Relaxed surfaces of Cr3Te12Zn2Ga4 (C2/m)

Miller indices refer to the conventional cell with roughly a = 7.2 Å, b = 12.4 Å, c = 13.8 Å, beta = 90.0°. A slab's termination, or an adsorbate's site, needn't be the most stable one. Unless it was free, the lattice is the bulk crystal's, which may come from another functional.

A (001) slab (3 Cr, 4 Ga, 12 Te and 2 Zn atoms, net moment 10 μB), relaxed in r2SCAN+rVV10:
21
Lattice="7.1581 0 0 -3.5791 6.1922 0 0 0 24.5907" pbc="T T F"
Te 1.178 2.074 7.141
Te 4.757 4.118 7.141
Te 4.775 0 7.169
Zn 2.368 0 8.268
Ga -1.195 2.073 8.26
Ga 2.384 4.119 8.26
Te 2.336 0 10.873
Te 5.949 2.084 10.88
Te 2.37 4.108 10.88
Cr 7.131 0 12.295
Cr 3.552 2.016 12.295
Cr -0.027 4.176 12.295
Te 4.768 0 13.718
Te 1.155 2.084 13.71
Te 4.734 4.108 13.71
Zn 4.736 0 16.323
Ga 1.141 2.073 16.331
Ga 4.72 4.119 16.331
Te 2.329 0 17.421
Te 5.926 2.074 17.45
Te 2.347 4.118 17.45
